Relaxed surfaces of Si3Zr2Ge (Pmma)

Miller indices refer to the conventional cell with roughly a = 3.7 Å, b = 3.7 Å, c = 15.2 Å. A slab's termination, or an adsorbate's site, needn't be the most stable one. Unless it was free, the lattice is the bulk crystal's, which may come from another functional.

A (001) slab (2 Ge, 6 Si and 4 Zr atoms), relaxed in r2SCAN:
12
Lattice="3.6899 0 0 0 3.7146 0 0 0 28.2535" pbc="T T F"
Ge 2.767 1.857 7.67
Zr 0.922 0 8.313
Si 2.767 0 10.436
Si 0.922 1.857 10.428
Zr 2.767 1.857 12.575
Si 0.922 0 13.352
Si 2.767 0 14.901
Zr 0.922 1.857 15.678
Si 0.922 0 17.818
Si 2.767 1.857 17.825
Zr 2.767 0 19.941
Ge 0.922 1.857 20.584

A (001) slab with H added as an adsorbate (8 Ge, 1 H, 24 Si and 16 Zr atoms), relaxed in r2SCAN with the first 24 atoms held:
49
Lattice="0 7.4292 0 -7.3799 -3.7146 0 0 0 28.2535" pbc="T T F"
Ge -4.612 -1.857 6.42
Ge -4.612 1.857 6.42
Ge -0.922 1.857 6.42
Ge -0.922 5.572 6.42
Zr -6.457 0 7.063
Zr -2.767 0 7.063
Zr -6.457 3.715 7.063
Zr -2.767 3.715 7.063
Si -6.457 -1.857 9.178
Si -4.612 0 9.186
Si -0.922 0 9.186
Si -6.457 1.857 9.178
Si -2.767 1.857 9.178
Si -4.612 3.715 9.186
Si -0.922 3.715 9.186
Si -2.767 5.572 9.178
Zr -4.612 -1.857 11.325
Zr -4.612 1.857 11.325
Zr -0.922 1.857 11.325
Zr -0.922 5.572 11.325
Si -6.457 0 12.102
Si -2.767 0 12.102
Si -6.457 3.715 12.102
Si -2.767 3.715 12.102
Si -4.612 0.003 13.651
Si -0.924 -0.003 13.651
Si -4.612 3.712 13.651
Si -0.924 3.717 13.651
Zr -6.458 -1.858 14.408
Zr -6.458 1.857 14.416
Zr -2.764 1.857 14.416
Zr -2.773 5.572 14.416
Si -4.614 -1.857 16.57
Si -6.458 0.003 16.565
Si -2.769 0 16.562
Si -4.606 1.858 16.572
Si -0.923 1.858 16.57
Si -6.459 3.712 16.565
Si -2.769 3.715 16.562
Si -0.931 5.573 16.571
Zr -4.626 -0.007 18.68
Zr -0.912 0.007 18.68
Zr -4.626 3.723 18.681
Zr -0.912 3.709 18.679
Ge -2.768 1.858 19.283
Ge -2.77 5.572 19.282
Ge -6.459 1.858 19.352
Ge -6.459 -1.859 19.844
H -6.455 -1.862 21.397

A (001) slab with CO added as an adsorbate (1 C, 8 Ge, 1 O, 24 Si and 16 Zr atoms), relaxed in r2SCAN with the first 24 atoms held:
50
Lattice="0 7.4292 0 -7.3799 -3.7146 0 0 0 28.2535" pbc="T T F"
Ge -4.612 -1.857 6.42
Ge -4.612 1.857 6.42
Ge -0.922 1.857 6.42
Ge -0.922 5.572 6.42
Zr -6.457 0 7.063
Zr -2.767 0 7.063
Zr -6.457 3.715 7.063
Zr -2.767 3.715 7.063
Si -6.457 -1.857 9.178
Si -4.612 0 9.186
Si -0.922 0 9.186
Si -6.457 1.857 9.178
Si -2.767 1.857 9.178
Si -4.612 3.715 9.186
Si -0.922 3.715 9.186
Si -2.767 5.572 9.178
Zr -4.612 -1.857 11.325
Zr -4.612 1.857 11.325
Zr -0.922 1.857 11.325
Zr -0.922 5.572 11.325
Si -6.457 0 12.102
Si -2.767 0 12.102
Si -6.457 3.715 12.102
Si -2.767 3.715 12.102
Si -4.612 0 13.648
Si -4.612 3.715 13.648
Si -0.923 0 13.65
Si -0.922 3.715 13.65
Zr -6.456 -1.859 14.426
Zr -6.456 1.859 14.426
Zr -2.769 1.859 14.426
Zr -2.769 5.57 14.426
Si -4.613 -1.838 16.577
Si -6.471 0 16.566
Si -2.754 0 16.566
Si -4.613 1.838 16.577
Si -0.923 1.857 16.566
Si -6.458 3.714 16.566
Si -2.767 3.714 16.566
Si -0.923 5.572 16.566
Zr -4.612 0 18.68
Zr -0.929 0 18.672
Zr -0.917 3.714 18.672
Zr -4.613 3.714 18.767
Ge -6.474 -1.842 19.312
Ge -6.474 1.841 19.311
Ge -2.751 1.842 19.312
Ge -2.751 5.587 19.313
C -4.62 3.707 21.045
O -4.624 3.701 22.186

A (001) slab with CO added as an adsorbate (1 C, 8 Ge, 1 O, 24 Si and 16 Zr atoms), relaxed in r2SCAN with the first 24 atoms held:
50
Lattice="0 7.4292 0 -7.3799 -3.7146 0 0 0 28.2535" pbc="T T F"
Ge -4.612 -1.857 6.42
Ge -4.612 1.857 6.42
Ge -0.922 1.857 6.42
Ge -0.922 5.572 6.42
Zr -6.457 0 7.063
Zr -2.767 0 7.063
Zr -6.457 3.715 7.063
Zr -2.767 3.715 7.063
Si -6.457 -1.857 9.178
Si -4.612 0 9.186
Si -0.922 0 9.186
Si -6.457 1.857 9.178
Si -2.767 1.857 9.178
Si -4.612 3.715 9.186
Si -0.922 3.715 9.186
Si -2.767 5.572 9.178
Zr -4.612 -1.857 11.325
Zr -4.612 1.857 11.325
Zr -0.922 1.857 11.325
Zr -0.922 5.572 11.325
Si -6.457 0 12.102
Si -2.767 0 12.102
Si -6.457 3.715 12.102
Si -2.767 3.715 12.102
Si -4.612 0.003 13.651
Si -0.922 -0.004 13.651
Si -4.612 3.711 13.651
Si -0.922 3.718 13.651
Zr -6.457 -1.858 14.414
Zr -6.457 1.857 14.423
Zr -2.761 1.857 14.419
Zr -2.773 5.572 14.419
Si -4.618 -1.858 16.573
Si -6.457 0.002 16.569
Si -2.767 0 16.563
Si -4.607 1.857 16.572
Si -0.917 1.857 16.573
Si -6.457 3.712 16.569
Si -2.767 3.714 16.563
Si -0.928 5.572 16.572
Zr -4.611 0.009 18.682
Zr -0.923 -0.01 18.682
Zr -4.611 3.704 18.682
Zr -0.923 3.724 18.682
Ge -2.76 1.857 19.276
Ge -2.774 5.571 19.276
Ge -6.457 1.857 19.396
Ge -6.457 -1.858 19.731
C -6.454 -1.861 21.63
O -6.451 -1.864 22.777

A (001) slab (8 Ge, 24 Si and 16 Zr atoms), relaxed in r2SCAN with the first 24 atoms held:
48
Lattice="0 7.4292 0 -7.3799 -3.7146 0 0 0 28.2535" pbc="T T F"
Ge -4.612 -1.857 6.42
Ge -4.612 1.857 6.42
Ge -0.922 1.857 6.42
Ge -0.922 5.572 6.42
Zr -6.457 0 7.063
Zr -2.767 0 7.063
Zr -6.457 3.715 7.063
Zr -2.767 3.715 7.063
Si -6.457 -1.857 9.178
Si -4.612 0 9.186
Si -0.922 0 9.186
Si -6.457 1.857 9.178
Si -2.767 1.857 9.178
Si -4.612 3.715 9.186
Si -0.922 3.715 9.186
Si -2.767 5.572 9.178
Zr -4.612 -1.857 11.325
Zr -4.612 1.857 11.325
Zr -0.922 1.857 11.325
Zr -0.922 5.572 11.325
Si -6.457 0 12.102
Si -2.767 0 12.102
Si -6.457 3.715 12.102
Si -2.767 3.715 12.102
Si -4.612 0 13.649
Si -0.923 0 13.649
Si -4.612 3.715 13.649
Si -0.922 3.715 13.649
Zr -6.457 -1.857 14.423
Zr -6.457 1.857 14.423
Zr -2.768 1.857 14.423
Zr -2.768 5.572 14.423
Si -4.612 -1.857 16.569
Si -6.458 0 16.564
Si -2.767 0 16.564
Si -4.612 1.857 16.569
Si -0.923 1.857 16.568
Si -6.457 3.715 16.564
Si -2.768 3.715 16.564
Si -0.923 5.572 16.568
Zr -4.612 0 18.688
Zr -0.923 0 18.687
Zr -4.612 3.715 18.69
Zr -0.923 3.715 18.687
Ge -6.458 -1.857 19.329
Ge -6.458 1.857 19.329
Ge -2.767 1.857 19.329
Ge -2.767 5.572 19.329
